Relaxed structures: R-3m KHoS2(0001) on P63/mmc MoSe2(0001)

6 cells of KHoS2(0001) on 8 of MoSe2(0001), with [1-100] along [11-20]; the film is strained by −4.4% and −4.4% in the plane and +3.2% along its normal. The learned potential PET-MAD placed the film on the substrate, for up to three pairs of terminations. DFT then relaxed up to 6 Å on each side of the interface, with the rest of the substrate held and the rest of the film rigid, and the same atoms of each slab alone.

The interface (18 Ho, 18 K, 32 Mo, 36 S and 64 Se atoms), relaxed in r2SCAN+rVV10:
168
Lattice="6.6199 0 0 0 11.466 0 0 0 61.44" pbc="T T F"
Se 1.66 0.955 6.753
Se 4.97 0.955 6.753
Se 0.005 3.822 6.753
Se 3.315 3.822 6.753
Se 1.66 6.688 6.753
Se 4.97 6.688 6.753
Se 0.005 9.555 6.753
Se 3.315 9.555 6.753
Mo 0.003 1.91 8.408
Mo 3.313 1.91 8.408
Mo 1.658 4.777 8.408
Mo 4.968 4.777 8.408
Mo 0.003 7.643 8.408
Mo 3.313 7.643 8.408
Mo 1.658 10.51 8.408
Mo 4.968 10.51 8.408
Se 1.657 0.954 10.056
Se 4.967 0.954 10.056
Se 0.002 3.82 10.056
Se 3.312 3.82 10.056
Se 1.657 6.687 10.056
Se 4.967 6.687 10.056
Se 0.002 9.553 10.056
Se 3.312 9.553 10.056
Se 0 1.911 13.341
Se 3.31 1.911 13.341
Se 1.655 4.777 13.341
Se 4.965 4.777 13.341
Se 0 7.644 13.341
Se 3.31 7.644 13.341
Se 1.655 10.51 13.341
Se 4.965 10.51 13.341
Mo 1.655 0.956 15.001
Mo 4.965 0.956 15.001
Mo 0 3.822 15.001
Mo 3.31 3.822 15.001
Mo 1.655 6.688 15.001
Mo 4.965 6.688 15.001
Mo 0 9.555 15.001
Mo 3.31 9.555 15.001
Se 0 1.911 16.66
Se 3.31 1.911 16.66
Se 1.655 4.777 16.66
Se 4.965 4.777 16.66
Se 0 7.644 16.66
Se 3.31 7.644 16.66
Se 1.655 10.51 16.66
Se 4.965 10.51 16.66
Se 1.655 0.956 19.904
Se 4.965 0.956 19.904
Se 0 3.822 19.904
Se 3.31 3.822 19.904
Se 1.655 6.688 19.904
Se 4.965 6.688 19.904
Se 0 9.555 19.904
Se 3.31 9.555 19.904
Mo 0 1.911 21.564
Mo 3.31 1.911 21.564
Mo 1.655 4.777 21.564
Mo 4.965 4.777 21.564
Mo 0 7.644 21.564
Mo 3.31 7.644 21.564
Mo 1.655 10.51 21.564
Mo 4.965 10.51 21.564
Se 1.655 0.956 23.223
Se 4.965 0.956 23.223
Se 0 3.822 23.223
Se 3.31 3.822 23.223
Se 1.655 6.688 23.223
Se 4.965 6.688 23.223
Se 0 9.555 23.223
Se 3.31 9.555 23.223
Se 3.314 1.906 26.418
Se 6.616 1.906 26.421
Se 1.662 4.781 26.427
Se 4.968 4.788 26.42
Se 0.002 7.644 26.443
Se 3.316 7.645 26.438
Se 1.66 10.503 26.439
Se 4.968 10.499 26.433
Mo 4.959 0.946 28.084
Mo 1.66 0.964 28.079
Mo 3.328 3.814 28.078
Mo 6.613 3.824 28.074
Mo 1.663 6.693 28.093
Mo 4.964 6.684 28.1
Mo 3.32 9.55 28.1
Mo 6.619 9.555 28.1
Se 3.314 1.912 29.739
Se 6.609 1.915 29.718
Se 1.666 4.758 29.712
Se 4.97 4.77 29.747
Se 1.663 10.527 29.734
Se 0.004 7.637 29.754
Se 3.312 7.64 29.761
Se 4.969 10.513 29.757
K 1.241 1.689 32.791
K 1.078 5.565 32.831
K 1.096 9.316 32.807
S 5.554 1.7 34.764
S 2.249 3.624 34.789
S 5.525 5.53 34.81
S 2.242 7.436 34.807
S 5.533 9.336 34.804
S 2.253 11.24 34.788
Ho 3.363 1.7 36.299
Ho 0.017 3.609 36.312
Ho 3.348 5.524 36.33
Ho 0.014 7.434 36.337
Ho 3.353 9.343 36.328
Ho 0.02 11.258 36.31
S 1.146 1.7 37.868
S 4.441 3.604 37.881
S 1.134 5.517 37.887
S 4.434 7.434 37.899
S 1.137 9.351 37.886
S 4.443 11.263 37.88
K 5.547 1.7 40.072
K 2.237 3.611 40.072
K 5.547 5.522 40.072
K 2.237 7.434 40.072
K 5.547 9.345 40.072
K 2.237 11.256 40.072
S 3.34 1.701 42.276
S 0.03 3.612 42.276
S 3.34 5.524 42.276
S 0.03 7.434 42.276
S 3.34 9.345 42.276
S 0.03 11.256 42.276
Ho 1.134 1.701 43.825
Ho 4.444 3.612 43.825
Ho 1.134 5.523 43.825
Ho 4.444 7.434 43.825
Ho 1.134 9.345 43.825
Ho 4.444 11.256 43.825
S 5.547 1.701 45.373
S 2.237 3.612 45.373
S 5.547 5.523 45.373
S 2.237 7.434 45.373
S 5.547 9.345 45.373
S 2.237 11.256 45.373
K 3.34 1.7 47.576
K 0.03 3.611 47.576
K 3.34 5.522 47.576
K 0.03 7.434 47.576
K 3.34 9.345 47.576
K 0.03 11.256 47.576
S 1.126 1.702 49.749
S 4.45 3.612 49.739
S 1.126 5.524 49.749
S 4.45 7.434 49.739
S 1.126 9.346 49.749
S 4.45 11.256 49.739
Ho 5.532 1.697 51.318
Ho 2.249 3.609 51.313
Ho 5.532 5.519 51.318
Ho 2.249 7.431 51.313
Ho 5.532 9.341 51.318
Ho 2.249 11.253 51.313
S 3.356 1.702 52.872
S 0.016 3.611 52.882
S 3.356 5.524 52.872
S 0.016 7.433 52.882
S 3.356 9.345 52.872
S 0.016 11.255 52.882
K 1.15 1.699 54.787
K 1.15 5.521 54.787
K 1.15 9.343 54.787

The strained slab of R-3m KHoS2(0001) alone (18 Ho, 18 K and 36 S atoms), relaxed in r2SCAN+rVV10:
72
Lattice="6.6199 0 0 0 11.466 0 0 0 35.84" pbc="T T F"
K 1.129 1.702 7.007
K 1.129 5.524 7.007
K 1.129 9.346 7.007
S 5.534 1.703 8.877
S 2.259 3.614 8.877
S 5.534 5.525 8.877
S 2.259 7.436 8.877
S 5.534 9.347 8.877
S 2.259 11.258 8.877
Ho 3.362 1.702 10.427
Ho 0.018 3.613 10.424
Ho 3.362 5.524 10.427
Ho 0.018 7.435 10.424
Ho 3.362 9.346 10.427
Ho 0.018 11.257 10.424
S 1.143 1.703 11.966
S 4.443 3.614 11.976
S 1.143 5.525 11.966
S 4.443 7.436 11.976
S 1.143 9.347 11.966
S 4.443 11.258 11.976
K 5.552 1.703 14.168
K 2.242 3.614 14.168
K 5.552 5.525 14.168
K 2.242 7.436 14.168
K 5.552 9.347 14.168
K 2.242 11.258 14.168
S 3.345 1.703 16.372
S 0.035 3.615 16.372
S 3.345 5.526 16.372
S 0.035 7.437 16.372
S 3.345 9.348 16.372
S 0.035 11.259 16.372
Ho 1.14 1.703 17.921
Ho 4.45 3.614 17.921
Ho 1.14 5.525 17.921
Ho 4.45 7.436 17.921
Ho 1.14 9.347 17.921
Ho 4.45 11.258 17.921
S 5.553 1.703 19.469
S 2.243 3.614 19.469
S 5.553 5.525 19.469
S 2.243 7.436 19.469
S 5.553 9.347 19.469
S 2.243 11.258 19.469
K 3.345 1.703 21.672
K 0.036 3.614 21.672
K 3.345 5.525 21.672
K 0.036 7.436 21.672
K 3.345 9.347 21.672
K 0.036 11.258 21.672
S 1.131 1.704 23.845
S 4.455 3.614 23.835
S 1.131 5.526 23.845
S 4.455 7.436 23.835
S 1.131 9.348 23.845
S 4.455 11.258 23.835
Ho 5.537 1.699 25.414
Ho 2.255 3.611 25.409
Ho 5.537 5.521 25.414
Ho 2.255 7.434 25.409
Ho 5.537 9.343 25.414
Ho 2.255 11.255 25.409
S 3.361 1.704 26.968
S 0.021 3.613 26.978
S 3.361 5.526 26.968
S 0.021 7.435 26.978
S 3.361 9.348 26.968
S 0.021 11.257 26.978
K 1.156 1.701 28.883
K 1.156 5.523 28.883
K 1.156 9.345 28.883
